Relaxed structures from a DFT study of an N dangling bond (backed by three Ga) near the interface of SiO2 on the polar faces of GaN

They can include metastable forms and reference structures, such as a clean host or a free molecule. Learned potentials proposed many of the starting structures, and made any amorphous part.

A reaction's end (Ga79H7N75O73Si33, charge +1), relaxed in r2SCAN:
267
Lattice="11.4786 0 0 -0.4415 11.4701 0 0.483 -0.349 25.1699" pbc="T T T"
N 2.289 8.862 0.412
N 8.449 7.211 0.505
N 4.586 11.123 0.582
N 9.373 4.193 0.664
N 6.23 4.887 0.705
N 3.18 5.734 0.657
N 0.091 6.492 0.681
N 5.397 8.017 0.661
N 1.875 0.468 0.834
N 0.99 3.472 0.836
N 10.696 9.569 0.818
N 7.709 10.361 0.827
N 10.303 1.194 0.889
N 7.187 1.934 0.878
N 4.097 2.728 0.944
Ga 4.065 9.363 1.21
Ga 3.708 0.886 1.345
Ga 7.999 5.436 1.257
Ga 1.855 7.09 1.252
Ga 10.225 7.755 1.277
Ga 7.184 8.56 1.325
Ga 1.012 10.103 1.319
Ga 6.748 0.122 1.38
Ga 8.966 2.437 1.426
Ga 2.745 3.985 1.428
Ga 11.105 4.74 1.36
Ga 4.99 6.213 1.357
Ga 0.548 1.702 1.506
Ga 5.867 3.191 1.511
Ga 9.438 10.898 1.492
N 8.043 5.498 3.236
N 1.881 7.05 3.218
N 10.237 7.779 3.24
N 4.077 9.322 3.201
N 6.739 0.126 3.332
N 3.665 0.895 3.317
N 2.751 3.984 3.348
N 11.132 4.731 3.302
N 4.967 6.258 3.284
N 7.175 8.54 3.268
N 1.008 10.075 3.271
N 0.57 1.681 3.415
N 8.94 2.444 3.372
N 5.854 3.197 3.418
N 9.403 10.85 3.408
Ga 3.2 5.774 3.941
Ga 0.106 6.526 3.908
Ga 8.488 7.262 3.936
Ga 5.398 8.054 3.917
Ga 2.336 8.821 3.924
Ga 1.901 0.381 3.968
Ga 10.273 1.175 4.027
Ga 7.178 1.906 4.005
Ga 4.072 2.683 3.998
Ga 0.985 3.478 3.995
Ga 9.359 4.244 3.961
Ga 6.3 5 3.975
Ga 10.729 9.549 3.951
Ga 7.621 10.32 3.972
Ga 4.532 11.085 3.957
N 1.885 0.381 5.914
N 7.163 1.916 5.936
N 4.066 2.694 5.941
N 0.986 3.464 5.919
N 9.36 4.246 5.904
N 6.292 5.004 5.915
N 3.217 5.764 5.88
N 0.117 6.522 5.868
N 8.494 7.276 5.891
N 5.414 8.048 5.882
N 2.34 8.827 5.879
N 10.737 9.557 5.895
N 7.624 10.322 5.92
N 4.535 11.089 5.914
N 10.275 1.164 5.965
Ga 8.928 2.453 6.54
Ga 11.137 4.731 6.534
Ga 1.897 7.038 6.505
Ga 10.259 7.79 6.538
Ga 9.403 10.819 6.55
Ga 6.745 0.129 6.569
Ga 3.642 0.893 6.558
Ga 0.584 1.672 6.568
Ga 5.847 3.217 6.556
Ga 2.74 3.994 6.557
Ga 8.042 5.508 6.593
Ga 4.973 6.272 6.572
Ga 7.176 8.546 6.571
Ga 4.102 9.31 6.571
Ga 1.006 10.079 6.577
N 1.923 7.041 8.428
N 6.757 0.134 8.522
N 3.637 0.897 8.505
N 0.6 1.664 8.52
N 8.913 2.45 8.463
N 5.837 3.224 8.5
N 2.711 4.006 8.493
N 11.133 4.711 8.472
N 4.981 6.268 8.531
N 10.255 7.793 8.487
N 7.189 8.551 8.532
N 4.12 9.31 8.54
N 1.01 10.086 8.549
N 9.427 10.806 8.494
N 8.025 5.504 8.552
Ga 10.261 1.169 9.02
Ga 0.153 6.516 9.004
Ga 7.157 1.943 9.136
Ga 4.042 2.724 9.068
Ga 9.365 4.216 9.135
Ga 2.329 8.79 9.145
Ga 4.539 11.126 9.13
Ga 1.901 0.392 9.232
Ga 0.969 3.455 9.191
Ga 6.257 4.98 9.244
Ga 3.208 5.768 9.182
Ga 8.504 7.279 9.202
Ga 5.453 8.022 9.211
Ga 10.741 9.538 9.211
Ga 7.666 10.336 9.171
N 10.227 1.179 10.895
N 0.222 6.517 10.867
N 3.982 2.756 10.951
N 7.121 1.951 11.082
N 9.351 4.202 11.073
N 3.223 5.761 11.103
N 2.369 8.793 11.091
N 7.735 10.362 11.117
N 4.531 11.146 11.112
N 0.896 3.425 11.212
N 8.505 7.265 11.177
N 5.48 8.046 11.232
N 1.924 0.401 11.285
N 6.213 4.952 11.255
N 10.788 9.482 11.25
Ga 4.123 9.336 11.491
Ga 11.102 4.839 11.609
Ga 6.796 0.155 11.707
Ga 3.743 1.044 11.742
Ga 0.428 1.567 11.712
Ga 8.917 2.411 11.672
Ga 5.716 3.116 11.73
Ga 10.346 7.59 11.675
Ga 9.534 10.903 11.683
Ga 2.713 3.996 11.8
Ga 8.013 5.446 11.779
Ga 1.891 6.994 11.791
Ga 7.268 8.613 11.893
Ga 1.093 10.029 11.922
Ga 4.909 6.262 11.967
O 10.631 6.043 13.058
O 10.965 0.326 13.187
O 4.888 2.048 13.21
H 2.724 3.944 13.326
H 1.684 6.928 13.301
O 6.648 -0.168 13.449
O 8.94 1.988 13.436
O 8.182 5.315 13.571
O 7.413 8.934 13.686
O 1.49 9.764 13.664
O 4.801 6.358 13.795
Si 9.61 5.577 14.25
Si 9.829 0.927 14.258
Si 7.082 10.354 14.408
Si 4.975 2.426 14.814
O 8.507 11.118 14.753
O 6.075 3.638 14.88
O 3.183 8.075 14.924
Si 2.403 9.492 14.949
O 10.147 4.24 14.959
O 3.559 10.645 14.969
Si 3.952 6.668 15.137
O 3.525 2.909 15.343
O 9.646 6.817 15.293
O 2.839 5.485 15.374
O 10.594 1.677 15.47
O 5.454 1.202 15.742
O 0.993 3.507 15.696
O 6.115 10.237 15.721
Si 10.904 3.203 15.936
Si 2.508 4.011 15.951
Si 4.754 11.084 15.979
O 7.399 5.824 16.06
Si 6.796 4.299 16.176
O 1.546 9.564 16.308
O 4.821 6.786 16.547
Si 8.544 6.936 16.456
O 7.914 3.271 16.72
O 8.199 8.513 16.666
O 10.506 9.877 16.867
O 5.641 4.433 17.314
O 10.367 3.353 17.476
O 2.639 4.06 17.548
Si 0.504 9.603 17.509
Si 9.026 9.645 17.496
O 4.244 10.828 17.495
O 8.113 10.966 17.695
Si 5.299 5.93 17.86
O 9.141 6.477 17.893
Si 8.841 3.193 18.056
O 0.535 8.186 18.325
O 0.925 10.808 18.53
O 6.623 6.419 18.714
O 8.61 1.812 18.847
Si 2.762 4.867 18.919
O 4.082 5.81 18.919
Si 4.894 -0.155 19.021
Si 8.025 0.317 19.004
O 9.382 9.184 19.02
O 8.379 4.354 19.103
Si 8.159 5.962 19.079
O 6.433 0.299 19.16
O 1.482 5.815 19.206
O 4.009 1.188 19.296
Si 1.015 7.314 19.599
O 2.886 3.694 20.024
O 4.038 10.07 20.005
Si 1.196 -0.128 20.055
O 1.637 1.42 20.271
Si 3.117 2.111 20.285
O 2.287 8.057 20.269
Si 9.44 10.097 20.363
O 8.153 11.067 20.352
O 8.63 6.596 20.491
O 10.702 11.099 20.488
O 11.269 7.122 20.675
Si 2.885 9.405 20.94
O 1.695 10.494 21.058
Si 9.802 7.361 21.302
O 9.507 8.943 21.485
O 3.909 2.207 21.699
O 5.361 0.044 22.301
O 3.261 8.979 22.479
H 2.335 4.489 22.658
Si 4.823 1.464 22.791
O 9.732 6.764 22.861
O 4.917 4.457 23.439
O 1.189 7.611 23.442
O 5.743 8.966 23.373
O 11.114 4.528 23.49
O 2.344 5.047 23.452
O 6.033 2.236 23.562
O 9.787 2.214 23.581
O 8.38 4.41 23.589
O 6.988 6.561 23.631
O 1.124 1.21 23.718
O 7.792 -0.241 23.783
O 4.292 6.913 23.753
O 8.318 8.636 23.81
Si 2.293 8.726 23.769
O 9.917 10.641 23.812
Ga 5.605 10.706 23.757
O 3.701 0.997 23.938
Ga 6.622 3.987 23.937
Ga 0.573 5.991 23.922
Si 8.541 7.058 23.938
O 1.585 10.195 23.864
Si 9.796 3.747 24.017
Ga 10.858 0.881 24.088
Si 3.855 5.401 24.088
Si 5.759 7.574 24.061
Si 2.298 0.272 24.247
Si 8.445 10.172 24.228
H 7.643 1.543 25.022
H 1.456 3.02 24.988
H 11.115 9.351 24.973
H 4.667 2.392 25.1

A reaction's end (Ga79H7N75O73Si33, charge +1), relaxed in r2SCAN:
267
Lattice="11.4786 0 0 -0.4415 11.4701 0 0.483 -0.349 25.1699" pbc="T T T"
N 2.315 8.871 0.42
N 8.467 7.209 0.501
N 4.586 11.141 0.595
N 9.393 4.19 0.678
N 6.258 4.897 0.738
N 3.227 5.75 0.718
N 0.124 6.502 0.706
N 5.416 8.025 0.682
N 1.877 0.505 0.784
N 1.017 3.492 0.829
N 10.718 9.582 0.802
N 7.722 10.365 0.826
N 10.325 1.207 0.868
N 7.206 1.939 0.884
N 4.114 2.737 0.953
Ga 4.082 9.363 1.221
Ga 8.023 5.446 1.271
Ga 1.885 7.08 1.27
Ga 10.257 7.751 1.253
Ga 7.205 8.553 1.325
Ga 1.034 10.102 1.305
Ga 6.761 0.129 1.388
Ga 3.728 0.909 1.372
Ga 8.976 2.456 1.445
Ga 2.773 4.017 1.444
Ga 11.127 4.766 1.363
Ga 5.004 6.218 1.377
Ga 0.565 1.741 1.5
Ga 5.886 3.203 1.521
Ga 9.456 10.893 1.487
N 1.9 7.063 3.243
N 10.254 7.792 3.234
N 4.095 9.332 3.211
N 6.753 0.133 3.336
N 3.674 0.904 3.324
N 11.149 4.737 3.311
N 8.065 5.505 3.25
N 4.99 6.268 3.31
N 7.194 8.549 3.271
N 1.026 10.093 3.256
N 0.584 1.693 3.4
N 8.958 2.449 3.379
N 5.871 3.203 3.429
N 2.768 3.991 3.366
N 9.421 10.863 3.399
Ga 0.122 6.539 3.908
Ga 8.51 7.273 3.939
Ga 5.418 8.062 3.926
Ga 2.351 8.832 3.929
Ga 10.746 9.555 3.944
Ga 1.91 0.39 3.972
Ga 10.29 1.181 4.031
Ga 7.192 1.913 4.013
Ga 4.087 2.696 4.009
Ga 1.002 3.492 4.002
Ga 9.379 4.254 3.97
Ga 6.319 5.009 3.985
Ga 3.219 5.787 3.953
Ga 7.638 10.326 3.972
Ga 4.546 11.09 3.964
N 1.895 0.39 5.914
N 7.178 1.923 5.941
N 0.999 3.469 5.925
N 9.374 4.252 5.912
N 6.307 5.01 5.926
N 3.231 5.772 5.893
N 0.129 6.53 5.873
N 8.508 7.284 5.896
N 5.428 8.059 5.891
N 2.351 8.839 5.885
N 10.751 9.566 5.89
N 7.639 10.331 5.92
N 4.547 11.099 5.918
N 10.29 1.171 5.965
N 4.08 2.701 5.95
Ga 8.942 2.46 6.545
Ga 11.15 4.74 6.538
Ga 1.908 7.048 6.509
Ga 10.273 7.799 6.54
Ga 6.758 0.135 6.572
Ga 3.653 0.9 6.562
Ga 0.597 1.681 6.576
Ga 5.862 3.225 6.563
Ga 2.752 4.004 6.563
Ga 8.056 5.516 6.598
Ga 4.987 6.28 6.577
Ga 7.19 8.554 6.574
Ga 4.114 9.318 6.576
Ga 1.017 10.088 6.581
Ga 9.418 10.825 6.551
N 1.931 7.05 8.434
N 6.767 0.14 8.523
N 3.645 0.904 8.508
N 0.61 1.671 8.526
N 8.925 2.455 8.467
N 5.847 3.232 8.505
N 2.72 4.014 8.499
N 11.143 4.718 8.477
N 4.991 6.276 8.537
N 10.266 7.801 8.489
N 7.2 8.558 8.535
N 4.129 9.317 8.544
N 9.438 10.813 8.495
N 8.035 5.51 8.558
N 1.019 10.095 8.553
Ga 10.271 1.175 9.025
Ga 0.162 6.524 9.009
Ga 7.167 1.949 9.138
Ga 4.052 2.731 9.069
Ga 9.375 4.222 9.139
Ga 4.548 11.133 9.131
Ga 1.91 0.398 9.239
Ga 0.979 3.463 9.196
Ga 6.265 4.988 9.25
Ga 3.217 5.777 9.185
Ga 8.515 7.285 9.204
Ga 5.462 8.029 9.213
Ga 2.338 8.799 9.151
Ga 10.75 9.544 9.215
Ga 7.677 10.342 9.173
N 10.236 1.185 10.899
N 0.227 6.523 10.873
N 3.988 2.761 10.95
N 7.127 1.957 11.083
N 9.357 4.206 11.076
N 3.228 5.769 11.107
N 2.377 8.803 11.099
N 7.743 10.367 11.117
N 4.538 11.154 11.109
N 0.902 3.432 11.216
N 8.513 7.268 11.178
N 5.487 8.053 11.232
N 1.931 0.406 11.293
N 6.213 4.961 11.264
N 10.793 9.487 11.251
Ga 4.133 9.345 11.492
Ga 11.107 4.845 11.614
Ga 6.802 0.16 11.706
Ga 3.752 1.049 11.746
Ga 0.435 1.574 11.715
Ga 8.923 2.416 11.675
Ga 5.722 3.12 11.729
Ga 10.351 7.595 11.68
Ga 9.54 10.907 11.686
Ga 2.721 4.002 11.798
Ga 8.017 5.45 11.778
Ga 1.896 7.002 11.796
Ga 7.275 8.616 11.888
Ga 1.096 10.034 11.93
Ga 4.909 6.274 11.979
O 10.629 6.043 13.065
O 10.959 0.326 13.193
O 4.893 2.03 13.2
H 2.743 3.941 13.321
H 1.687 6.937 13.304
O 6.646 -0.185 13.442
O 8.927 1.978 13.435
O 8.178 5.303 13.569
O 7.424 8.922 13.682
O 1.451 9.752 13.677
O 4.766 6.423 13.804
Si 9.817 0.92 14.26
Si 9.601 5.576 14.252
Si 7.081 10.338 14.402
Si 4.962 2.41 14.805
O 8.499 11.109 14.756
O 6.047 3.636 14.87
O 3.559 10.622 14.933
O 10.134 4.244 14.972
O 3.094 8.062 15.002
Si 2.366 9.505 14.965
Si 3.899 6.667 15.149
O 3.502 2.877 15.315
O 2.807 5.456 15.322
O 9.617 6.823 15.287
O 10.565 1.669 15.48
O 5.442 1.184 15.734
O 0.971 3.477 15.681
O 6.106 10.214 15.706
Si 10.882 3.194 15.941
Si 2.487 3.987 15.916
O 7.35 5.847 16.039
Si 4.746 11.063 15.954
Si 6.769 4.312 16.16
O 1.524 9.68 16.326
Si 8.505 6.947 16.441
O 4.749 6.754 16.572
O 7.904 3.297 16.696
O 8.186 8.528 16.659
O 10.477 9.928 16.871
O 5.621 4.414 17.307
O 10.344 3.338 17.483
O 2.638 4.052 17.504
Si 0.474 9.666 17.522
Si 8.997 9.67 17.491
O 4.232 10.787 17.467
O 8.046 10.966 17.693
Si 5.245 5.893 17.878
O 9.093 6.476 17.875
Si 8.808 3.198 18.046
O 0.533 8.241 18.317
O 0.864 10.88 18.564
O 6.572 6.404 18.711
O 8.542 1.816 18.83
Si 2.698 4.827 18.897
O 4.043 5.736 18.949
Si 4.835 -0.185 18.992
Si 7.96 0.322 19
O 9.372 9.224 19.014
O 8.349 4.356 19.096
O 1.411 5.79 19.112
Si 8.116 5.962 19.065
O 6.364 0.303 19.173
O 3.883 1.123 19.226
Si 0.988 7.291 19.554
O 2.747 3.606 19.952
O 3.979 10.052 19.991
Si 1.169 -0.187 20.128
O 2.318 7.945 20.207
Si 3.133 2.086 20.292
O 8.108 11.081 20.346
Si 9.4 10.116 20.371
O 8.594 6.619 20.459
O 10.658 11.131 20.548
O 1.696 1.307 20.588
O 11.237 7.142 20.628
Si 2.865 9.295 20.905
O 1.595 10.291 21.048
Si 9.773 7.365 21.279
O 9.469 8.949 21.475
O 4.117 2.261 21.563
O 5.298 0.039 22.379
O 3.282 8.875 22.427
H 1.221 1.397 22.622
Si 4.888 1.534 22.767
O 9.681 6.754 22.81
O 5.733 8.964 23.413
O 1.088 1.093 23.547
O 9.833 2.272 23.52
O 4.915 4.446 23.52
O 11.098 4.596 23.524
O 1.139 7.67 23.5
O 6.109 2.252 23.552
O 8.389 4.442 23.622
O 2.331 5.037 23.563
O 6.973 6.548 23.647
O 7.805 -0.251 23.773
O 3.623 1.213 23.844
O 4.284 6.905 23.797
O 8.314 8.613 23.818
Si 2.347 8.679 23.753
O 1.747 10.218 23.808
O 9.91 10.63 23.794
Ga 5.611 10.704 23.787
Ga 0.775 5.924 23.919
Si 8.538 7.026 23.926
Si 9.815 3.797 24.028
Ga 6.622 4.04 23.962
Ga 10.721 0.875 24.119
Si 3.782 5.379 24.095
Si 5.744 7.558 24.085
Si 2.405 0.264 24.228
Si 8.437 10.142 24.227
H 7.641 1.566 25.028
H 1.526 3.162 24.977
H 11.141 9.334 24.954
H 4.669 2.424 25.108

A reaction's end (Ga79H7N75O73Si33, charge +1), relaxed in r2SCAN:
267
Lattice="11.4786 0 0 -0.4415 11.4701 0 0.483 -0.349 25.1699" pbc="T T T"
N 2.302 8.866 0.434
N 8.458 7.222 0.506
N 4.593 11.132 0.602
N 9.371 4.201 0.706
N 6.245 4.9 0.742
N 3.221 5.751 0.711
N 0.115 6.501 0.713
N 5.41 8.03 0.684
N 10.708 9.581 0.826
N 7.719 10.372 0.844
N 1.888 0.479 0.854
N 10.312 1.201 0.917
N 7.195 1.942 0.898
N 4.11 2.739 0.963
N 0.999 3.49 1.061
Ga 10.249 7.754 1.246
Ga 4.071 9.364 1.212
Ga 3.719 0.898 1.346
Ga 11.115 4.759 1.333
Ga 8.008 5.456 1.263
Ga 1.878 7.08 1.255
Ga 7.197 8.565 1.32
Ga 1.028 10.104 1.314
Ga 6.756 0.128 1.384
Ga 8.974 2.448 1.433
Ga 2.763 4.013 1.417
Ga 4.995 6.223 1.365
Ga 0.564 1.717 1.499
Ga 5.88 3.205 1.52
Ga 9.451 10.899 1.495
N 1.896 7.059 3.245
N 10.247 7.789 3.241
N 4.09 9.329 3.217
N 6.749 0.131 3.344
N 3.676 0.901 3.331
N 11.14 4.742 3.337
N 8.054 5.508 3.256
N 4.984 6.269 3.309
N 7.187 8.547 3.275
N 1.019 10.079 3.28
N 0.574 1.678 3.447
N 8.948 2.447 3.391
N 5.868 3.202 3.436
N 2.774 3.99 3.386
N 9.412 10.853 3.419
Ga 3.217 5.793 3.941
Ga 0.12 6.548 3.895
Ga 8.503 7.273 3.933
Ga 5.413 8.063 3.917
Ga 2.349 8.828 3.925
Ga 10.74 9.552 3.944
Ga 1.916 0.377 3.966
Ga 10.274 1.172 4.029
Ga 7.185 1.907 4.007
Ga 4.09 2.683 4
Ga 0.999 3.486 3.983
Ga 9.361 4.249 3.957
Ga 6.31 5.009 3.977
Ga 7.63 10.322 3.969
Ga 4.543 11.088 3.957
N 1.894 0.385 5.922
N 7.173 1.918 5.944
N 0.998 3.465 5.928
N 9.374 4.247 5.914
N 6.303 5.006 5.926
N 3.226 5.765 5.894
N 0.126 6.524 5.875
N 8.503 7.281 5.898
N 5.423 8.053 5.893
N 2.349 8.831 5.891
N 10.747 9.559 5.899
N 7.633 10.326 5.926
N 4.544 11.093 5.922
N 10.284 1.165 5.975
N 4.077 2.697 5.954
Ga 8.936 2.453 6.538
Ga 11.148 4.735 6.527
Ga 1.904 7.043 6.497
Ga 10.265 7.795 6.533
Ga 9.411 10.817 6.547
Ga 6.754 0.13 6.569
Ga 3.653 0.893 6.556
Ga 0.593 1.673 6.567
Ga 5.861 3.22 6.554
Ga 2.752 3.995 6.554
Ga 8.051 5.515 6.589
Ga 4.986 6.277 6.568
Ga 7.185 8.55 6.569
Ga 4.112 9.314 6.57
Ga 1.013 10.081 6.575
N 1.929 7.04 8.433
N 6.765 0.134 8.526
N 3.644 0.898 8.509
N 0.607 1.665 8.524
N 8.922 2.45 8.465
N 5.844 3.224 8.501
N 2.718 4.006 8.5
N 11.143 4.711 8.476
N 4.986 6.268 8.536
N 10.264 7.793 8.488
N 7.197 8.552 8.534
N 4.128 9.312 8.545
N 9.434 10.806 8.496
N 8.034 5.505 8.553
N 1.016 10.089 8.553
Ga 10.268 1.167 9.019
Ga 0.157 6.519 8.995
Ga 7.164 1.942 9.133
Ga 4.054 2.722 9.063
Ga 9.371 4.216 9.131
Ga 2.338 8.797 9.138
Ga 4.547 11.127 9.13
Ga 1.908 0.394 9.235
Ga 0.976 3.452 9.191
Ga 6.265 4.979 9.239
Ga 3.215 5.769 9.171
Ga 8.511 7.281 9.198
Ga 5.461 8.026 9.208
Ga 10.747 9.54 9.21
Ga 7.674 10.336 9.171
N 10.233 1.179 10.894
N 3.987 2.754 10.948
N 0.228 6.517 10.863
N 7.126 1.951 11.08
N 9.36 4.201 11.067
N 3.226 5.758 11.106
N 2.375 8.794 11.09
N 7.741 10.361 11.117
N 4.536 11.146 11.112
N 0.902 3.424 11.218
N 6.218 4.949 11.248
N 8.51 7.265 11.173
N 5.486 8.046 11.226
N 10.791 9.481 11.249
N 1.931 0.404 11.287
Ga 4.132 9.338 11.493
Ga 11.105 4.837 11.61
Ga 6.803 0.155 11.707
Ga 0.43 1.561 11.722
Ga 8.922 2.411 11.67
Ga 5.724 3.113 11.732
Ga 10.347 7.592 11.676
Ga 9.536 10.903 11.684
Ga 3.752 1.042 11.752
Ga 2.721 3.988 11.784
Ga 8.018 5.444 11.767
Ga 1.895 7.002 11.763
Ga 7.272 8.613 11.891
Ga 1.093 10.033 11.92
Ga 4.926 6.263 11.959
O 10.638 6.049 13.05
O 10.971 0.334 13.184
O 4.885 2.036 13.201
H 2.742 3.931 13.314
H 1.681 6.923 13.282
O 6.647 -0.174 13.445
O 8.935 1.981 13.429
O 8.189 5.302 13.553
O 7.404 8.926 13.683
O 1.466 9.766 13.661
O 4.817 6.359 13.779
Si 9.609 5.577 14.241
Si 9.827 0.925 14.256
Si 7.079 10.347 14.407
O 8.511 11.107 14.733
Si 4.966 2.421 14.809
O 6.063 3.636 14.858
O 10.154 4.241 14.939
O 3.164 8.066 14.859
Si 2.393 9.489 14.937
O 3.558 10.632 14.948
Si 3.936 6.663 15.102
O 3.512 2.91 15.317
O 2.814 5.478 15.279
O 9.634 6.827 15.267
O 10.582 1.676 15.469
O 5.436 1.195 15.736
O 0.986 3.493 15.671
O 6.109 10.236 15.715
Si 10.896 3.204 15.93
Si 2.494 4.02 15.917
O 7.374 5.849 16.014
Si 4.742 11.074 15.976
Si 6.783 4.32 16.148
O 1.554 9.546 16.302
Si 8.525 6.95 16.427
O 4.775 6.783 16.521
O 8.198 8.53 16.636
O 7.912 3.301 16.683
O 10.516 9.872 16.845
O 5.626 4.448 17.282
O 10.352 3.364 17.462
O 2.634 4.133 17.498
Si 0.505 9.585 17.505
Si 9.034 9.654 17.475
O 4.225 10.799 17.481
O 8.126 10.981 17.662
Si 5.273 5.938 17.842
O 9.121 6.476 17.854
Si 8.82 3.211 18.036
O 0.528 8.162 18.3
O 0.927 10.788 18.526
O 6.605 6.445 18.665
O 8.569 1.826 18.809
Si 2.754 4.873 18.912
O 4.07 5.826 18.909
Si 4.881 -0.182 19.012
Si 8.016 0.32 18.973
Si 8.136 5.98 19.047
O 9.379 9.195 18.998
O 6.425 0.267 19.122
O 8.341 4.37 19.073
O 1.464 5.802 19.204
O 3.999 1.157 19.273
Si 0.995 7.3 19.594
O 2.912 3.656 19.943
O 4.033 10.049 20.004
Si 1.2 -0.139 20.052
O 2.27 8.049 20.247
O 1.646 1.404 20.267
Si 3.127 2.098 20.274
Si 9.433 10.107 20.346
O 8.153 11.085 20.322
O 8.6 6.627 20.445
O 10.7 11.1 20.472
H 11.089 3.25 20.56
O 11.235 7.139 20.649
H 10.395 3.403 20.775
Si 2.873 9.382 20.936
O 1.688 10.476 21.057
Si 9.77 7.371 21.285
O 9.477 8.957 21.469
O 3.947 2.19 21.665
O 5.38 0.056 22.316
O 3.248 8.949 22.47
Si 4.829 1.482 22.793
O 9.662 6.762 22.812
O 5.737 8.972 23.404
O 4.922 4.472 23.498
O 11.052 4.61 23.545
O 2.332 5.063 23.543
O 1.119 7.659 23.511
O 6.039 2.249 23.572
O 9.767 2.232 23.641
O 8.365 4.42 23.626
O 1.129 1.214 23.741
O 6.98 6.573 23.651
O 7.793 -0.23 23.806
O 4.286 6.915 23.794
Si 2.285 8.717 23.772
O 8.327 8.651 23.828
Ga 5.607 10.711 23.773
O 9.922 10.669 23.837
O 3.718 1.014 23.946
Ga 0.765 5.904 23.912
Si 8.535 7.065 23.93
O 1.632 10.213 23.881
Si 9.791 3.778 24.045
Ga 6.609 4.021 23.957
Ga 10.87 0.912 24.1
Si 3.78 5.391 24.079
Si 5.742 7.569 24.08
Si 8.451 10.185 24.242
Si 2.315 0.294 24.26
H 7.655 1.559 25.041
H 11.137 9.356 24.979
H 4.669 2.415 25.116
